Relaxed structures: I-4 Ni3P(100) on C2/c Li3TaO4(001)

2 cells of Ni3P(100) on 2 of Li3TaO4(001), with [010] along [100]; the film is strained by −2.0% and −4.7% in the plane and +5.0% along its normal. The learned potential PET-MAD placed the film on the substrate, for up to three pairs of terminations. DFT then relaxed up to 6 Å on each side of the interface, with the rest of the substrate held and the rest of the film rigid, and the same atoms of each slab alone.

The strained slab of I-4 Ni3P(100) alone (72 Ni and 24 P atoms), relaxed in r2SCAN+rVV10:
96
Lattice="5.9516 5.9714 0 -5.9912 5.9714 0 0 0 26.88" pbc="T T F"
P -0.211 4.936 6.748
P -3.206 7.922 6.748
Ni 1.746 3.907 6.908
Ni -1.249 6.893 6.907
Ni -0.118 0.56 7.452
Ni -3.114 3.546 7.451
Ni -0.586 2.964 7.6
Ni -3.582 5.949 7.6
Ni 1.151 6.401 7.68
Ni -1.844 9.387 7.68
Ni 3.614 7.181 8.07
Ni 0.618 10.166 8.07
P 2.901 5.133 8.266
P -0.094 8.119 8.265
Ni 1.548 2.095 8.581
Ni -1.447 5.08 8.581
P -2.085 3.036 9.198
Ni 0.912 4.461 9.165
P -5.081 6.022 9.199
Ni -2.084 7.446 9.165
Ni 4.753 5.329 9.437
Ni 1.758 8.315 9.436
Ni -0.503 1.682 9.921
Ni -3.498 4.667 9.921
Ni 3.056 3.588 10.036
Ni 0.061 6.574 10.036
Ni 2.532 6.155 10.253
Ni -0.463 9.14 10.253
P 1.099 3.044 10.768
Ni -0.924 4.03 10.849
P -1.896 6.03 10.768
Ni -3.92 7.016 10.849
Ni 3.32 8.361 11.414
Ni 0.324 11.346 11.414
P 4.331 6.359 11.459
P 1.335 9.345 11.459
Ni 1.316 4.901 11.885
Ni -1.679 7.886 11.885
Ni 3.909 4.389 12.17
Ni 0.914 7.375 12.17
Ni -0.239 1.973 12.335
Ni -3.234 4.958 12.335
Ni 2.138 2.641 12.705
Ni -0.858 5.627 12.705
P -1.567 3.568 13.093
P -4.562 6.554 13.093
Ni 2.967 6.524 13.162
Ni -0.028 9.51 13.162
Ni 5.383 5.942 13.725
Ni 2.387 8.928 13.725
P 2.358 4.514 13.793
P -0.638 7.5 13.793
Ni 0.3 3.803 14.181
Ni -2.696 6.789 14.181
Ni 0.951 6.155 14.552
Ni -2.044 9.141 14.552
Ni -1.434 2.014 14.712
Ni -4.43 5 14.712
Ni 1.043 1.635 14.986
Ni -1.952 4.62 14.986
P 2.548 7.542 15.411
P -0.448 10.528 15.411
Ni 3.541 5.56 15.469
Ni 0.545 8.546 15.469
Ni 1.905 3.868 16.034
Ni -1.09 6.853 16.034
P -0.099 4.836 16.118
P -3.094 7.822 16.118
Ni -0.196 0.399 16.6
Ni -3.191 3.384 16.6
Ni -0.627 2.873 16.81
Ni -3.623 5.859 16.81
Ni 1.269 6.428 16.941
Ni -1.726 9.414 16.941
Ni 3.597 7.135 17.418
Ni 0.602 10.121 17.418
Ni 1.458 2.023 17.696
Ni -1.538 5.009 17.696
P 2.913 5.035 17.674
P -0.083 8.021 17.674
Ni 0.849 4.386 18.274
Ni -2.147 7.371 18.274
P -2.184 2.999 18.585
P -5.18 5.985 18.585
Ni 4.723 5.283 18.806
Ni 1.728 8.269 18.806
Ni -0.476 1.756 19.196
Ni -3.471 4.742 19.196
Ni 2.968 3.522 19.255
Ni -0.028 6.507 19.255
Ni 2.36 6.032 19.422
Ni -0.635 9.018 19.422
Ni -0.966 4.164 19.944
Ni -3.962 7.149 19.944
P 0.996 3.14 20.102
P -1.999 6.126 20.102
